Relaxed structures from a DFT study of a Si vacancy near the interface of SiO2 on Si0.75Ge0.25(001) strained to Si

They can include metastable forms and reference structures, such as a clean host or a free molecule. Learned potentials proposed many of the starting structures, and made any amorphous part.

A periodic cell (Ge40H12O138Si225, charge -1, net moment 1 μB), relaxed in HSE06:
415
Lattice="10.8886 10.8886 0 -10.8886 10.8886 0 0.5327 0.1803 30.2467" pbc="T T T"
O 2.836 8.032 0.089
O -8.062 8.194 0.188
O -2.633 2.683 0.287
O -2.476 13.538 0.295
Si 4.011 9.112 0.483
Si 1.635 7.026 0.608
Si 1.676 17.98 0.632
Si 1.277 1.275 0.725
Si -3.405 7.42 0.742
Si -6.948 9.321 0.661
Si -6.47 14.989 0.655
Si 4.316 14.95 0.663
Si -1.5 3.745 0.843
Si -1.659 9.144 0.791
Si -3.592 12.428 0.791
Si 7.175 12.427 0.791
Si -3.362 18.185 0.789
Si -1.734 19.981 0.769
Si -1.291 14.539 0.863
H 3.318 10.252 1.16
Si 1.649 11.548 1.435
Si 2.808 5.378 1.866
Si -2.609 5.52 1.95
Si 5.619 8.126 1.922
Si 2.81 16.31 1.901
Si -5.287 8.21 1.95
Si 0.098 8.162 2.006
Si -8.07 10.927 1.992
Si -2.463 16.326 1.986
Si 0.102 19.093 1.985
Si 8.257 10.829 2.1
Si -5.176 13.647 2.058
Si 5.558 13.578 2.074
Si 0.017 2.59 2.179
Si -2.564 10.85 2.151
Si 0.233 13.369 2.202
Si 3.913 12.207 3.126
Si 4.166 6.802 3.244
Si 1.378 9.757 3.153
Si 1.481 4.045 3.319
Si -3.96 4.12 3.341
Si -6.676 6.789 3.269
Si -6.67 12.298 3.323
Si -1.222 6.775 3.37
Si -4.026 9.55 3.423
Si -9.42 9.555 3.359
Si 6.79 9.558 3.398
Si 1.502 14.964 3.368
Si -3.89 15.056 3.397
Si -1.192 17.706 3.393
Si -1.272 12.23 3.546
Si 9.577 12.158 3.516
Si 2.823 8.334 4.509
Ge 0.13 5.409 4.748
Ge 5.51 5.477 4.722
Si -8.017 8.177 4.666
Si -2.596 8.176 4.719
Si 8.259 8.203 4.695
Ge 5.378 10.995 4.66
Si -8.021 13.642 4.712
Si 2.902 13.638 4.7
Ge 5.525 16.325 4.738
Si -2.62 2.766 4.75
Ge 0.089 10.829 4.841
Ge -5.38 10.917 4.788
Si -2.599 13.677 4.797
Ge 0.134 16.315 4.774
Ge 0.105 21.713 4.834
Ge 1.531 6.916 6.027
Ge -3.958 6.829 6.141
Ge 6.923 6.851 6.138
Si -6.736 9.511 6.138
Si 4.135 9.547 6.074
Ge -9.385 12.281 6.148
Ge 1.506 12.3 6.129
Ge 6.87 12.285 6.108
Si -6.71 14.988 6.134
Ge 1.533 17.727 6.14
Si -1.248 4.058 6.151
Si -1.298 9.485 6.191
Ge -3.972 12.311 6.179
Si -1.237 14.97 6.187
Si 4.178 14.968 6.153
Si -1.302 20.37 6.176
Si 0.104 2.737 7.54
Si -2.589 5.425 7.512
Si 2.849 5.502 7.477
Si -5.355 8.197 7.523
Si 0.109 8.163 7.506
Si 5.507 8.229 7.483
Si -8.052 10.875 7.529
Si -2.612 10.893 7.544
Si 2.831 10.884 7.506
Si 8.26 10.903 7.506
Si 0.115 13.621 7.55
Si 5.543 13.649 7.529
Si -5.362 13.665 7.539
Si -2.601 16.333 7.518
Si 2.869 16.338 7.544
Si 0.099 19.054 7.521
Si 1.503 4.104 8.843
Si 4.17 12.28 8.846
Si -1.243 6.8 8.856
Si 4.184 6.859 8.872
Si -3.984 9.54 8.886
Si 1.472 9.523 8.861
Si 6.896 9.548 8.861
Si -6.72 12.286 8.857
Si -1.266 12.272 8.904
Si 9.611 12.267 8.888
Si -3.952 14.981 8.886
Si 1.505 14.963 8.883
Si 6.944 14.966 8.882
Si -1.253 17.695 8.871
Si 4.191 17.73 8.906
Si 1.465 20.405 8.876
Si 2.863 2.766 10.238
Si -2.599 8.168 10.204
Si 8.276 8.179 10.2
Ge 5.513 10.926 10.248
Ge 0.11 5.419 10.251
Ge 5.556 5.463 10.257
Si 2.834 8.213 10.259
Ge -5.375 10.925 10.256
Ge 0.1 10.868 10.271
Ge 10.979 10.874 10.268
Si -2.605 13.643 10.284
Si 2.873 13.632 10.258
Si 8.287 13.638 10.284
Ge 0.107 16.306 10.257
Ge 5.57 16.332 10.272
Si 2.834 19.095 10.273
Ge 1.52 1.386 11.648
Si -1.296 9.482 11.624
Si 9.587 9.484 11.623
Si -1.24 4.074 11.678
Si 4.208 4.085 11.661
Ge -3.919 6.836 11.68
Ge 1.504 6.804 11.664
Ge 6.961 6.842 11.675
Si -6.737 9.581 11.664
Si 4.153 9.58 11.659
Ge -4.008 12.313 11.698
Ge 1.524 12.262 11.662
Ge 6.877 12.31 11.698
Si -1.243 14.963 11.684
Si 4.213 14.962 11.675
Ge 1.502 17.685 11.674
Si 0.139 2.729 13.022
Si 0.039 8.121 13
Si -5.346 8.246 12.977
Si 5.539 8.248 12.977
Si -2.665 10.826 12.974
Si 8.221 10.826 12.974
Si 0.14 13.614 13.026
Si 0.038 19.011 13
Si -2.56 5.435 13.077
Si 2.908 5.437 13.051
Si -8.042 10.919 13.111
Si 2.85 10.91 13.12
Si -5.37 13.69 13.143
Si -2.565 16.328 13.075
Si 2.91 16.318 13.061
Si 5.518 13.681 13.158
Si -1.28 12.184 14.234
Si 9.609 12.184 14.227
Si 1.417 9.446 14.308
Si 1.422 20.336 14.305
Si 1.548 4.059 14.38
Si 4.258 6.896 14.353
Si -4.018 9.532 14.406
Si 6.868 9.53 14.407
Si 1.549 14.937 14.392
Si 4.259 17.784 14.356
Si -1.254 6.808 14.478
Si -6.721 12.32 14.536
Si -3.921 15.032 14.481
Si 6.971 15.029 14.484
Si -1.257 17.698 14.477
Si 4.163 12.313 14.554
Si 0.001 10.762 15.582
Si 10.896 10.768 15.573
Si 2.803 8.165 15.69
Si -2.519 13.545 15.673
Si 8.374 13.54 15.671
Si 2.813 19.063 15.698
Ge 0.198 5.415 15.786
Ge -5.127 5.75 15.831
Ge 5.769 5.76 15.829
Si -2.638 8.218 15.789
Si 8.252 8.223 15.79
Ge 0.199 16.305 15.783
Si 3.014 2.986 15.919
Ge -5.315 10.929 15.879
Ge 5.57 10.916 15.888
Si 2.996 13.856 15.951
O 1.065 0.896 16.301
O 1.046 11.771 16.337
Si -0.817 3.623 16.951
Si -0.823 14.518 16.953
Si 4.201 4.615 17.061
Si 1.806 6.579 17.097
Si -6.916 9.627 17.099
Si 3.959 9.609 17.093
Si -1.491 9.759 17.07
Si 9.405 9.765 17.065
Si -3.597 12.065 17.124
Si 7.293 12.06 17.118
Si 4.196 15.494 17.071
Si 1.808 17.469 17.093
Si 0.813 2.026 17.432
O 2.316 2.645 17.421
Ge -3.959 7.186 17.498
Ge 6.934 7.189 17.504
Si 0.783 12.905 17.463
O 2.29 13.52 17.452
O 3.018 5.613 17.628
O -2.53 10.917 17.62
O 8.365 10.919 17.62
O 3.016 16.5 17.628
H 3.027 10.537 17.788
H -7.853 10.555 17.788
H -1.262 4.003 18.303
O -5.876 14.876 18.326
H -1.275 14.908 18.299
O 5.013 14.885 18.341
O 1.093 7.229 18.407
O -0.907 8.972 18.388
O -4.088 12.922 18.424
O 6.8 12.926 18.409
O 1.09 18.114 18.402
O -0.904 19.862 18.38
Si -5.528 8.595 18.629
Si 5.335 8.569 18.624
O 0.352 1.259 18.777
O 0.276 12.143 18.8
O -3.346 4.489 19.142
Si -0.259 7.691 19.146
Si -4.578 14.311 19.09
Si 6.318 14.309 19.089
O -3.351 15.378 19.139
Si -0.26 18.58 19.14
O -1.296 6.434 19.182
O -1.299 17.326 19.186
Si -2.873 6.037 19.377
Si -2.874 16.922 19.386
O -4.912 9.868 19.488
O 5.92 9.869 19.458
O 4.78 7.542 19.789
O -6.111 7.566 19.775
Si 0.065 1.271 20.358
Si 0.036 12.15 20.394
O 0.164 8.166 20.632
O -5.052 14.023 20.591
O 5.856 13.995 20.588
O 0.166 19.063 20.621
O 9.361 12.097 20.695
O -1.538 12.104 20.822
O 0.7 2.631 20.924
O 0.695 13.513 20.917
O -3.116 6.329 20.969
Si -5.211 10.428 20.983
Si 5.655 10.423 20.959
O -10.166 10.805 20.972
O 0.706 10.792 20.988
O -6.208 11.693 21.02
O 4.657 11.686 21.038
O -3.108 17.193 20.984
O 3.281 13.877 21.237
O -7.608 13.868 21.299
Si -6.29 7.693 21.383
Si 4.61 7.678 21.398
O 7.064 10.921 21.539
Si -6.144 13.244 21.479
Si 4.734 13.246 21.464
Si 0.054 9.443 21.614
O -3.825 10.919 21.633
Si 0.057 20.349 21.59
O 1.615 4.985 21.707
O 1.621 15.869 21.656
O 3.08 18.165 21.734
Si 1.803 3.363 21.84
O 3.094 7.265 21.766
O -5.927 9.22 21.801
O 4.974 9.21 21.798
O 9.367 9.74 21.833
Si 8.617 11.171 21.808
Si 1.812 14.251 21.806
O -1.524 9.711 21.87
Si -2.267 11.145 21.92
O -5.322 6.703 22.202
O 5.584 6.697 22.224
Si -3.832 6.128 22.413
Si -3.819 16.994 22.431
Si 2.381 6.087 22.612
Si 2.374 16.974 22.566
O -3.874 4.571 22.873
O -3.868 15.439 22.899
O 0.782 9.148 23.015
O -5.604 13.397 22.997
O 5.237 13.442 22.989
O 0.782 20.05 22.989
O 8.77 11.893 23.234
O 1.53 2.82 23.331
O 1.566 13.709 23.3
O 3.521 5.237 23.38
O -2.088 11.781 23.389
O 3.516 16.143 23.351
O -3.131 6.976 23.6
O -3.102 17.828 23.619
O 1.43 6.736 23.738
O 1.393 17.604 23.672
Si 6.236 14.401 23.831
Si -4.63 14.366 23.854
H 1.969 3.226 24.082
H 2.006 14.114 24.052
Si 0.694 8.088 24.229
Si 0.706 18.97 24.182
O -0.825 7.703 24.536
O -0.808 18.62 24.532
Si 8.122 12.096 24.689
O -3.612 13.44 24.698
O 7.234 13.447 24.663
Si -2.758 12.069 24.827
Si 3.965 5.09 24.916
O -5.523 15.191 24.92
O 5.377 15.254 24.905
Si 3.953 16.002 24.889
Si -2.282 7.214 24.958
Si -2.249 18.099 24.969
O 7.226 10.782 25.054
O -3.71 10.804 25.219
O 2.788 15.078 25.535
O 1.426 19.57 25.475
O 2.77 4.207 25.575
O 4.128 6.547 25.57
O 1.343 8.716 25.55
O 4.063 17.455 25.562
O 9.349 12.306 25.714
O -2.195 5.807 25.766
O -2.118 16.71 25.805
O -2.905 8.375 25.911
O 8.005 8.383 25.896
O 5.496 8.821 25.947
O -1.577 12.27 25.921
O -5.423 8.79 26.017
H 2.941 10.6 26.04
Si 6.93 9.577 26.108
Si -3.992 9.541 26.205
H -8 10.616 26.175
O 0.734 13.638 26.303
O 0.774 2.671 26.39
Si -6.342 7.624 26.688
Si 4.601 7.655 26.651
Si -8.715 9.442 26.687
Si 2.226 9.486 26.671
Si 2.016 14.47 26.817
Si -0.723 2.212 26.852
Si 2.037 3.559 26.863
Si -0.67 13.126 26.956
O -1.538 3.579 27.182
Si -1.958 5.148 27.227
O 3.294 8.39 27.246
O -7.641 8.371 27.3
O -1.5 14.491 27.283
Si -1.894 16.067 27.278
O 6.981 10.3 27.557
O -7.765 13.511 27.598
O 3.023 13.47 27.576
O -3.956 10.165 27.705
O 5.229 14.949 27.706
O -5.6 15.047 27.673
O 1.588 4.765 27.823
O -5.523 6.754 27.787
O 5.441 6.838 27.776
O 1.623 15.706 27.767
O 1.085 20.821 27.779
O -0.758 5.99 27.943
O 1.293 10.062 27.855
O -5.501 12.342 27.996
O -0.706 16.912 28.007
O -3.336 5.276 28.052
O 10.346 12.049 28.075
O 5.236 12.281 28.104
O -3.28 16.223 28.081
O -0.263 12.19 28.224
Si -6.312 13.711 28.273
Si 4.435 13.665 28.327
Si 5.974 16.247 28.355
Si -4.857 16.331 28.354
Si 6.147 11.08 28.706
Si 0.525 5.484 28.801
Si 11.026 10.758 28.799
Si -4.723 11.13 28.758
Si 0.613 16.406 28.813
Si 0.468 10.913 28.964
O 9.93 9.746 29.437
O 5.211 9.957 29.396
O 1.312 6.673 29.55
O 1.418 17.599 29.542
H -3.193 7.348 29.563
O -0.694 9.945 29.565
O -5.785 10.224 29.575
H -3.118 18.153 29.599
O -3.647 11.835 29.723
O 7.168 11.784 29.728
O -0.035 4.387 29.832
O -6.464 14.01 29.854
O 4.147 14.039 29.877
O 0.117 15.295 29.86
H 2.371 2.42 30.025
O 5.723 16.165 29.954
O -5.127 16.254 29.953
O -9.905 11.252 30.074
O 1.455 11.345 30.182
